Relaxed surfaces of Pb6S5 (C2/m)

Miller indices refer to the conventional cell with roughly a = 7.2 Å, b = 12.5 Å, c = 7.3 Å, beta = 109.4°. A slab's termination, or an adsorbate's site, needn't be the most stable one. Unless it was free, the lattice is the bulk crystal's, which may come from another functional.

A (10-1) slab (18 Pb and 15 S atoms), relaxed in RPBE:
33
Lattice="8.5127 0 0 0 12.719 0 0 0 20.4942" pbc="T T F"
S 6.153 2.066 7.208
S 6.153 10.653 7.208
Pb 4.078 0 7.296
S 2.042 2.33 7.284
S 2.042 10.389 7.284
Pb 8.086 0 7.409
Pb 0.042 4.201 7.409
Pb 0.042 8.518 7.409
Pb 4.082 4.115 7.458
Pb 4.082 8.605 7.458
S 1.965 6.36 7.571
Pb 6.535 1.836 10.024
Pb 6.535 10.883 10.024
Pb 6.328 6.36 10.114
S 4.234 0 10.247
S 8.49 4.196 10.247
S 4.234 4.259 10.247
S 4.234 8.46 10.247
S 8.49 8.523 10.247
Pb 2.14 6.36 10.38
Pb 1.933 1.836 10.471
Pb 1.933 10.883 10.471
S 6.503 6.36 12.924
Pb 4.386 4.115 13.036
Pb 4.386 8.605 13.036
Pb 0.382 0 13.085
Pb 8.426 4.201 13.085
Pb 8.426 8.518 13.085
Pb 4.39 0 13.198
S 6.426 2.33 13.21
S 6.426 10.389 13.21
S 2.315 2.066 13.286
S 2.315 10.653 13.286

A (10-1) slab with N added as an adsorbate (1 N, 18 Pb and 15 S atoms), relaxed in RPBE with the first 22 atoms held:
34
Lattice="8.5127 0 0 0 12.719 0 0 0 20.4942" pbc="T T F"
Pb 4.078 0 6.046
S 6.153 2.066 5.958
S 2.042 2.33 6.034
S 2.042 10.389 6.034
S 6.153 10.653 5.958
Pb 8.086 0 6.159
Pb 4.082 4.115 6.208
Pb 0.042 4.201 6.159
Pb 0.042 8.518 6.159
Pb 4.082 8.605 6.208
S 1.965 6.36 6.321
Pb 6.535 1.836 8.774
Pb 6.535 10.883 8.774
Pb 6.328 6.36 8.864
S 4.234 0 8.997
S 8.49 4.196 8.997
S 4.234 4.259 8.997
S 4.234 8.46 8.997
S 8.49 8.523 8.997
Pb 2.14 6.36 9.13
Pb 1.933 1.836 9.221
Pb 1.933 10.883 9.221
S 7.89 1.075 11.441
S 6.315 6.441 11.561
Pb 4.458 8.648 11.851
Pb 8.394 8.636 11.899
S 2.918 1.788 12.005
S 6.425 10.378 11.992
S 2.008 10.561 11.987
Pb 4.169 4.52 12.088
Pb 7.901 3.844 12.162
N 5.847 3.304 12.724
Pb 5.467 1.144 13.041
Pb 1.185 0.136 13.203

A (10-1) slab with N added as an adsorbate (1 N, 18 Pb and 15 S atoms), relaxed in RPBE with the first 22 atoms held:
34
Lattice="8.5127 0 0 0 12.719 0 0 0 20.4942" pbc="T T F"
Pb 4.078 0 6.046
S 6.153 2.066 5.958
S 2.042 2.33 6.034
S 2.042 10.389 6.034
S 6.153 10.653 5.958
Pb 8.086 0 6.159
Pb 4.082 4.115 6.208
Pb 0.042 4.201 6.159
Pb 0.042 8.518 6.159
Pb 4.082 8.605 6.208
S 1.965 6.36 6.321
Pb 6.535 1.836 8.774
Pb 6.535 10.883 8.774
Pb 6.328 6.36 8.864
S 4.234 0 8.997
S 8.49 4.196 8.997
S 4.234 4.259 8.997
S 4.234 8.46 8.997
S 8.49 8.523 8.997
Pb 2.14 6.36 9.13
Pb 1.933 1.836 9.221
Pb 1.933 10.883 9.221
N 1.714 6.361 11.568
S 6.329 6.359 11.562
S 6.312 2.046 11.747
S 6.311 10.672 11.747
Pb 4.486 4.071 11.803
Pb 4.483 8.647 11.803
Pb 0.253 0 11.95
S 2.168 2.107 11.945
S 2.168 10.611 11.946
Pb 0.388 4.616 11.969
Pb 0.386 8.106 11.967
Pb 4.508 0 12.206

A (10-1) slab (18 Pb and 15 S atoms), relaxed in RPBE with the first 22 atoms held:
33
Lattice="8.5127 0 0 0 12.719 0 0 0 20.4942" pbc="T T F"
Pb 4.078 0 6.046
S 6.153 2.066 5.958
S 2.042 2.33 6.034
S 2.042 10.389 6.034
S 6.153 10.653 5.958
Pb 8.086 0 6.159
Pb 4.082 4.115 6.208
Pb 0.042 4.201 6.159
Pb 0.042 8.518 6.159
Pb 4.082 8.605 6.208
S 1.965 6.36 6.321
Pb 6.535 1.836 8.774
Pb 6.535 10.883 8.774
Pb 6.328 6.36 8.864
S 4.234 0 8.997
S 8.49 4.196 8.997
S 4.234 4.259 8.997
S 4.234 8.46 8.997
S 8.49 8.523 8.997
Pb 2.14 6.36 9.13
Pb 1.933 1.836 9.221
Pb 1.933 10.883 9.221
S 7.792 0.899 11.433
S 6.327 6.352 11.565
Pb 4.421 8.55 11.874
Pb 8.381 8.576 11.923
S 2.903 1.715 11.987
Pb 7.617 3.665 12.041
Pb 4.362 4.256 11.986
S 6.385 10.283 12.033
S 2.016 10.478 11.99
Pb 5.48 1.284 13.01
Pb 1.159 0.042 13.199

A (131) slab (24 Pb and 20 S atoms), relaxed in r2SCAN+rVV10 with the first 22 atoms held:
44
Lattice="9.2687 0 0 -3.755 11.0776 0 0 0 23.4363" pbc="T T F"
Pb 2.693 10.184 10.136
Pb 2.732 1.015 10.237
S 7.29 5.541 10.191
S 3.63 7.406 10.25
S 9.233 0.024 10.26
S 5.573 1.889 10.319
Pb -0.869 2.838 10.257
Pb 4.463 4.592 10.254
Pb 0.863 6.414 10.274
S -0.08 9.254 10.255
Pb 6.415 8.323 10.374
Pb 1.773 3.733 13.062
S 2.615 10.167 13.117
S 2.711 0.955 13.176
S 8.269 2.803 13.181
S 4.558 4.651 13.186
Pb 7.326 5.642 13.163
S 0.898 6.516 13.245
Pb 3.725 7.464 13.183
Pb -0.211 9.219 13.18
Pb 5.457 11.041 13.2
Pb 5.495 1.872 13.3
Pb -1.874 5.579 7.412
Pb 0.03 0.025 7.5
S 2.689 0.833 7.451
S 8.264 2.727 7.505
S 4.539 4.713 7.461
S 0.872 6.446 7.534
Pb 3.728 7.349 7.488
Pb 5.604 1.708 7.571
Pb 0.238 9.397 7.552
Pb 1.815 3.748 7.707
S -2.813 8.298 7.686
Pb 6.373 8.309 15.73
S 1.732 3.759 15.75
Pb 2.645 0.954 15.937
Pb 7.95 2.659 15.884
Pb 4.46 4.707 15.949
S 7.316 5.611 15.902
S -0.076 9.329 15.932
Pb 2.584 10.349 15.866
S -0.015 0.146 15.986
Pb 0.794 6.478 16.024
S 3.649 7.343 15.976

A (10-1) slab (24 Pb and 20 S atoms), relaxed in r2SCAN+rVV10 with the first 22 atoms held:
44
Lattice="8.2986 0 0 0 12.3806 0 0 0 23.3278" pbc="T T F"
Pb 6.15 6.19 10.134
S 4.101 0 10.202
Pb 1.943 1.978 10.193
Pb 6.259 1.978 10.211
S 4.101 4.036 10.202
S 8.25 4.134 10.202
S 8.25 8.246 10.202
S 4.101 8.344 10.202
Pb 1.943 10.402 10.193
Pb 6.259 10.402 10.211
Pb 2.052 6.19 10.27
Pb 8.201 0 13.058
S 2.002 2.056 13.126
S 6.152 2.154 13.126
Pb 0.011 4.212 13.135
Pb 3.994 4.212 13.117
S 6.152 6.19 13.126
Pb 0.011 8.169 13.135
Pb 3.994 8.169 13.117
S 6.152 10.227 13.126
S 2.002 10.325 13.126
Pb 4.102 0 13.194
Pb 4.157 0 7.387
S 2.028 2.142 7.427
S 2.028 10.239 7.427
S 6.183 2.078 7.453
Pb 0.01 4.058 7.453
Pb 4.304 4.29 7.503
Pb 4.304 8.091 7.503
Pb 0.01 8.323 7.453
S 6.183 10.303 7.453
Pb 0.04 0 7.596
S 2.07 6.19 7.605
S 8.183 0 15.723
Pb 1.914 6.19 15.731
Pb 5.949 1.901 15.825
Pb 5.949 10.48 15.825
Pb 1.944 2.133 15.875
S 8.224 4.048 15.901
S 4.069 4.112 15.875
Pb 6.096 6.19 15.941
S 4.069 8.268 15.875
S 8.224 8.332 15.901
Pb 1.944 10.248 15.875

A (021) slab (18 Pb and 15 S atoms), relaxed in r2SCAN+rVV10:
33
Lattice="7.1428 0 0 -1.1932 9.1915 0 0 0 27.4257" pbc="T T F"
Pb 4.811 4.325 7.515
S 3.725 6.725 7.683
Pb 3.702 0.464 8.126
S 2.566 3.034 8.342
Pb 1.48 5.845 9.005
S 0.287 8.457 8.954
Pb 0.024 1.732 9.438
S 5.943 4.395 10.03
Pb 4.571 7.029 10.331
S 4.762 0.634 10.697
Pb 3.457 3.354 11.099
Pb 1.244 8.309 11.679
S 1.105 1.762 11.906
Pb 0.079 4.571 12.643
S 5.986 7.116 13.031
Pb 6.032 0.669 13.483
S 4.765 3.316 13.713
Pb 3.498 5.963 13.942
S 2.35 8.707 14.394
Pb 2.307 2.06 14.782
S 1.281 4.869 15.52
Pb -0.051 7.514 15.747
Pb 6.073 3.277 16.326
S 4.768 5.997 16.728
Pb 3.765 8.793 17.094
S 3.586 2.236 17.396
Pb 2.362 4.9 17.988
Pb 0.907 0.786 18.421
S 0.906 7.366 18.471
S -0.18 3.597 19.084
Pb 5.827 6.167 19.3
S 4.611 9.098 19.743
Pb 4.719 2.306 19.91

A (010) slab (24 Pb and 20 S atoms), relaxed in r2SCAN+rVV10:
44
Lattice="8.2986 0 0 -0.0965 11.6963 0 0 0 26.8006" pbc="T T F"
S 4.101 5.848 7.21
Pb 4.179 2.945 7.369
Pb 4.023 8.751 7.369
Pb 2.423 0.007 8.962
Pb 5.779 11.69 8.962
Pb 2.091 5.823 9.116
Pb 6.111 5.873 9.116
S 6.129 2.949 9.181
S 2.073 8.747 9.181
S 2.305 2.897 9.294
S 5.897 8.8 9.294
S 4.149 0 11.039
S 4.101 5.848 11.014
Pb 4.217 2.917 11.29
Pb 3.985 8.779 11.29
S 0 0 11.463
Pb 8.218 2.845 11.518
S -0.048 5.848 11.464
Pb -0.016 8.852 11.518
Pb 6.373 0.304 13.4
S 2.002 3.056 13.4
Pb 6.274 5.828 13.4
Pb 1.928 5.868 13.4
S 6.2 8.64 13.4
Pb 1.83 11.393 13.4
S 0 0 15.338
Pb 8.218 2.845 15.283
S -0.048 5.848 15.337
Pb -0.016 8.852 15.283
Pb 4.217 2.917 15.51
Pb 3.985 8.779 15.51
S 4.149 0 15.762
S 4.101 5.848 15.786
S 2.305 2.897 17.506
S 5.897 8.8 17.506
S 6.129 2.949 17.62
S 2.073 8.747 17.62
Pb 2.091 5.823 17.685
Pb 6.111 5.873 17.685
Pb 2.423 0.007 17.838
Pb 5.779 11.69 17.838
Pb 4.179 2.945 19.432
Pb 4.023 8.751 19.432
S 4.101 5.848 19.59

A (133) slab (54 Pb and 45 S atoms), relaxed in r2SCAN+rVV10:
99
Lattice="12.3739 0 0 -4.1345 13.7115 0 0 0 30.4203" pbc="T T F"
Pb -2.1 13.174 7.5
Pb 2.1 13.201 7.526
Pb 0.103 6.142 7.616
S 4.134 1.12 8.105
S 8.124 1.25 8.238
S -1.892 7.824 8.171
S 1.965 7.949 8.24
S 0.137 1.122 8.264
Pb -0.034 9.838 8.835
Pb 10.246 3.139 8.88
Pb 1.975 3.307 8.995
Pb 4.495 9.784 9.035
Pb 7.901 9.809 9.014
Pb 6.228 3.145 9.262
S 8.295 4.939 9.916
S 4.029 5.098 9.939
S 2.059 12.001 9.937
S -1.926 12.083 9.941
S 6.157 11.804 9.971
Pb 6.196 7.098 10.446
Pb -1.991 6.834 10.668
Pb 1.984 6.785 10.662
Pb 0.004 0.064 10.752
Pb 4.217 0.14 10.814
Pb 8.212 0.167 10.761
S 10.377 2.137 11.336
S 1.988 2.152 11.427
S -0.146 9.03 11.434
S 8.305 8.743 11.455
S 4.215 8.823 11.548
Pb 4.248 3.819 12.414
Pb 8.138 3.756 12.392
Pb 0.01 3.92 12.487
Pb -2.119 10.686 12.536
Pb 6.236 10.682 12.602
Pb 2.047 10.582 12.695
S 6.197 5.681 13.513
S 0.059 12.445 13.484
S 4.116 12.382 13.547
S 2.164 5.538 13.638
S 10.258 5.658 13.641
Pb 10.535 0.532 14.274
Pb 6.19 0.785 14.32
Pb 0.056 7.606 14.333
Pb 1.983 0.695 14.393
Pb 4.079 7.617 14.37
Pb 8.255 7.415 14.552
S -0.012 2.609 15.003
S -1.999 9.449 15.089
S 4.123 2.593 15.21
S 6.111 9.449 15.332
S 8.258 2.577 15.417
Pb 8.23 11.483 15.868
Pb 6.263 4.491 16.027
Pb 0.032 11.28 16.05
Pb 2.056 4.401 16.1
Pb 10.085 4.654 16.146
Pb 4.056 11.291 16.087
S 6.227 13.239 16.779
S 1.947 13.359 16.782
S -0.005 6.516 16.873
S 4.052 6.452 16.936
S -2.085 13.216 16.908
Pb 2.064 8.315 17.725
Pb -2.125 8.215 17.819
Pb 8.236 1.266 17.933
Pb 6.231 8.211 17.884
Pb 0.108 1.429 18.028
Pb 3.998 1.367 18.007
S -0.103 10.074 18.872
S 6.258 3.034 18.993
S 4.257 9.867 18.986
S 8.18 10.155 18.966
S 10.243 3.049 19.084
Pb 4.029 5.045 19.607
Pb 0.034 5.019 19.659
Pb 8.241 5.122 19.668
Pb 2.127 12.112 19.758
Pb 6.102 12.063 19.752
Pb -2.085 11.8 19.974
S -2.046 7.093 20.449
S 4.217 0.088 20.481
S -0.049 0.247 20.504
S 6.037 6.814 20.479
S 2.052 6.896 20.483
Pb 2.018 2.041 21.158
Pb 6.271 1.879 21.426
Pb -0.384 9.114 21.385
Pb 8.584 9.088 21.406
Pb 10.374 2.046 21.54
Pb 4.145 9.06 21.585
S 0.122 3.936 22.182
S 8.109 4.064 22.156
S 2.146 10.949 22.18
S 6.003 11.073 22.249
S 4.112 4.066 22.316
Pb 4.008 12.756 22.804
Pb 2.012 5.696 22.895
Pb 6.211 5.724 22.92

A (20-3) slab (30 Pb and 25 S atoms), relaxed in r2SCAN+rVV10 with the first 19 atoms held:
55
Lattice="12.4086 0 0 6.2323 10.73 0 0 0 25.6579" pbc="T T F"
S 0 0 11.1
S 10.395 3.498 11.1
S 8.246 7.232 11.1
Pb 9.62 0.677 11.679
Pb 7.627 4.39 11.723
Pb 5.417 7.978 11.679
S 6.886 1.591 12.229
S 4.834 5.155 12.229
Pb 4.092 2.356 12.734
Pb 14.508 6.069 12.778
Pb 12.535 9.498 12.778
S 13.733 3.248 13.357
S 11.72 6.746 13.357
S 9.706 10.244 13.357
Pb 10.905 3.994 13.935
Pb 8.931 7.423 13.935
Pb 0.706 0.406 13.979
S 10.322 1.171 14.485
S 6.197 8.337 14.485
Pb 2.74 1.577 7.605
S 12.593 2.351 7.785
S 8.358 9.708 7.785
Pb 18.076 10.405 8.336
Pb 9.81 3.537 8.476
Pb 7.986 6.706 8.476
S 8.937 0.53 9.001
S 4.947 7.462 9.001
S 7.094 4.084 9.104
Pb 6.361 1.145 9.514
Pb 4.185 4.925 9.514
Pb 14.631 8.422 9.672
S 13.889 5.614 10.14
S 11.83 9.191 10.14
Pb 13.344 2.735 10.339
Pb 9.067 10.165 10.339
Pb 10.99 6.326 10.367
Pb 15.709 9.042 14.925
Pb 7.571 2.144 15.177
Pb 5.657 5.47 15.177
S 4.684 2.696 15.423
S 15.19 6.311 15.75
S 13.086 9.965 15.75
Pb 3.726 0.068 15.985
Pb 1.93 3.187 15.985
Pb 12.334 7.1 16.089
S 11.542 4.292 16.661
S 9.509 7.825 16.661
Pb 10.971 1.596 17.115
Pb 8.866 5.103 17.149
Pb 6.89 8.685 17.115
S 16.283 9.373 17.708
S 8.372 2.111 17.841
S 6.03 6.179 17.841
Pb 15.879 6.764 18.287
Pb 13.824 10.334 18.287

A (110) slab (18 Pb and 15 S atoms), relaxed in r2SCAN+rVV10:
33
Lattice="7.1986 0 0 -1.1799 7.0486 0 0 0 31.2421" pbc="T T F"
Pb 3.754 4.394 7.408
S 4.942 6.695 7.933
Pb 0.354 2.446 8.258
S 1.497 4.972 8.792
Pb 3.788 0.681 9.084
S 5.213 3.221 9.428
Pb 6.123 5.921 10.33
S 1.235 1.573 10.666
Pb 2.49 4.181 11.41
S 3.667 6.994 11.499
Pb 6.103 2.49 12.256
Pb 2.472 0.295 13.141
S 3.675 2.834 13.807
Pb 4.907 5.58 14.128
S 0.071 1.143 14.667
Pb 1.247 3.877 14.911
S 2.479 6.448 15.621
Pb 4.891 1.971 16.331
S 6.067 4.705 16.575
Pb 1.232 0.268 17.114
S 2.463 3.014 17.435
Pb 3.667 5.553 18.101
Pb 0.036 3.357 18.986
S 1.292 5.903 19.743
Pb 3.648 1.667 19.832
S 4.903 4.274 20.576
Pb -1.165 6.976 20.912
S 0.925 2.626 21.814
Pb 2.35 5.167 22.158
S 4.641 0.876 22.45
Pb 5.784 3.402 22.984
S 0.017 6.201 23.309
Pb 2.384 1.453 23.834

A (101) slab (54 Pb and 45 S atoms), relaxed in r2SCAN+rVV10:
99
Lattice="11.6967 0 0 0 12.3806 0 0 0 35.2178" pbc="T T F"
Pb 8.405 0 7.567
Pb 5.91 1.642 9.194
Pb 5.91 10.739 9.194
S 3.189 6.19 9.288
Pb 0.14 2.033 9.41
S 8.636 1.964 9.375
Pb 0.14 10.347 9.41
S 8.636 10.417 9.375
S 2.84 2.115 9.497
Pb 5.736 6.19 9.548
S 2.84 10.266 9.497
S 0.12 0 11.283
Pb 3.079 0 11.303
Pb 8.383 0 11.348
Pb 2.887 4.205 11.254
Pb 2.887 8.176 11.254
S 11.558 3.848 11.419
S 5.746 4.159 11.438
Pb 8.714 4.162 11.395
S 5.746 8.221 11.438
Pb 8.714 8.218 11.395
S 11.558 8.532 11.419
S 8.638 2.344 13.398
Pb 0.093 6.19 13.407
S 8.638 10.037 13.398
Pb 0.028 2.041 13.52
S 2.8 2.08 13.548
Pb 5.768 2.087 13.477
S 9.019 6.19 13.476
Pb 0.028 10.339 13.52
S 2.8 10.3 13.548
Pb 5.768 10.293 13.477
Pb 5.63 6.19 13.574
Pb 3.017 4.271 15.394
Pb 3.017 8.11 15.394
S 5.829 3.958 15.51
S 11.674 4.207 15.497
S 11.674 8.173 15.497
S 5.829 8.422 15.51
Pb 2.808 0 15.615
S 6.105 0 15.587
Pb 8.871 0 15.578
Pb 8.782 4.231 15.618
Pb 8.782 8.149 15.618
Pb 0.237 1.885 17.47
Pb 0.237 10.496 17.47
S 8.892 1.964 17.609
S 3.044 2.191 17.609
Pb 0.109 6.19 17.576
S 3.044 6.19 17.609
Pb 5.979 6.19 17.642
S 3.044 10.19 17.609
S 8.892 10.417 17.609
Pb 5.851 1.885 17.747
Pb 5.851 10.496 17.747
Pb 3.28 0 19.603
Pb 8.914 0 19.64
S 11.68 0 19.63
Pb 9.003 4.231 19.599
Pb 9.003 8.149 19.599
S 0.259 3.958 19.708
S 6.111 4.207 19.72
S 6.111 8.173 19.72
S 0.259 8.422 19.708
Pb 3.071 4.271 19.824
Pb 3.071 8.11 19.824
Pb 0.458 6.19 21.644
Pb 6.06 2.041 21.698
Pb 0.32 2.087 21.74
S 3.288 2.08 21.67
S 8.766 6.19 21.742
Pb 0.32 10.293 21.74
S 3.288 10.3 21.67
Pb 6.06 10.339 21.698
S 9.147 2.344 21.819
Pb 5.995 6.19 21.811
S 9.147 10.037 21.819
S 6.227 3.848 23.799
S 0.342 4.159 23.779
Pb 9.071 4.162 23.823
S 0.342 8.221 23.779
Pb 9.071 8.218 23.823
S 6.227 8.532 23.799
Pb 3.009 0 23.915
S 5.968 0 23.935
Pb 9.401 0 23.869
Pb 3.201 4.205 23.963
Pb 3.201 8.176 23.963
S 3.248 2.115 25.721
Pb 0.352 6.19 25.67
S 3.248 10.266 25.721
Pb 5.948 2.033 25.807
S 9.148 1.964 25.843
Pb 5.948 10.347 25.807
S 9.148 10.417 25.843
S 2.899 6.19 25.93
Pb 0.178 1.642 26.024
Pb 0.178 10.739 26.024
Pb 9.379 0 27.651

A (11-1) slab (12 Pb and 10 S atoms), relaxed in r2SCAN+rVV10:
22
Lattice="7.1467 0 0 -2.381 7.9497 0 0 0 24.8732" pbc="T T F"
Pb -0.085 4.307 7.604
S 2.087 2.898 8.076
S 1.161 6.706 8.142
Pb 4.72 1.271 8.905
Pb 3.451 5.31 8.865
S 4.592 7.904 9.932
Pb 0.993 2.603 10.512
Pb -0.055 6.337 10.563
S 3.629 1.12 11.316
S 2.436 5.024 11.356
Pb 4.84 3.568 12.433
Pb 3.503 7.594 12.44
S -1.24 6.137 13.517
S -0.051 2.092 13.557
Pb 1.251 4.825 14.31
Pb 2.584 0.609 14.361
S 3.751 3.257 14.941
Pb 6.003 1.94 15.968
Pb 4.892 5.851 16.008
S 0.035 4.455 16.731
S 1.491 0.314 16.797
Pb 1.282 6.855 17.269

A (041) slab (36 Pb and 30 S atoms), relaxed in r2SCAN+rVV10:
66
Lattice="7.1428 0 0 1.1849 14.9325 0 0 0 30.6432" pbc="T T F"
S 2.452 9.656 7.673
S 3.439 13.554 7.887
Pb 6.254 4.227 7.983
Pb 7.333 8.16 8.08
S 4.321 2.458 8.171
Pb 6.764 14.89 8.21
Pb 1.366 11.963 8.469
S 4.769 6.318 8.842
Pb 1.367 0.973 8.885
S 5.988 10.206 9.188
Pb 2.49 4.812 9.443
Pb 3.648 8.922 9.926
Pb 4.901 13.07 10.08
S 1.172 7.195 10.495
S 7.038 3.645 10.556
Pb 4.868 1.779 10.839
S 2.154 11.267 11.077
S 2.328 0.271 11.435
Pb 5.881 5.97 11.435
Pb 7.062 9.82 11.757
S 3.471 4.315 11.925
Pb 1.113 13.836 12
Pb 1.31 2.71 12.981
S 6.015 12.175 13.169
Pb 2.425 6.704 13.257
S 6.001 1.198 13.581
Pb 3.62 10.593 13.619
S 7.347 5.169 13.965
Pb 4.683 14.639 14.151
S 1.21 9.084 14.455
Pb 4.651 3.537 14.675
S 2.427 12.903 14.673
Pb 5.909 7.55 15.083
Pb 7.183 11.464 15.56
Pb 0.114 0.544 15.968
S 3.522 6.111 15.97
S 4.739 9.93 16.188
Pb 1.267 4.376 16.492
S 5.745 13.845 16.678
Pb 2.329 8.422 17.024
S 5.906 2.884 17.062
Pb 3.524 12.31 17.386
S 7.077 6.84 17.475
Pb 3.455 1.371 17.662
Pb 4.836 5.178 18.643
S 2.478 14.699 18.718
Pb 6.031 9.194 18.886
S 2.437 3.811 19.208
Pb 7.211 13.045 19.208
S 3.796 7.748 19.566
Pb 7.039 2.303 19.804
S 4.869 0.437 20.087
S 4.778 11.819 20.149
Pb 1.048 5.945 20.563
Pb 2.301 10.093 20.717
Pb 3.46 14.202 21.2
S 7.104 8.808 21.455
Pb 3.398 3.108 21.758
S 1.181 12.696 21.801
Pb 4.584 7.051 22.174
Pb 6.328 4.124 22.433
S 0.444 1.623 22.472
Pb 5.76 10.854 22.563
Pb 6.839 14.787 22.66
S 2.51 5.46 22.756
S 3.498 9.359 22.97
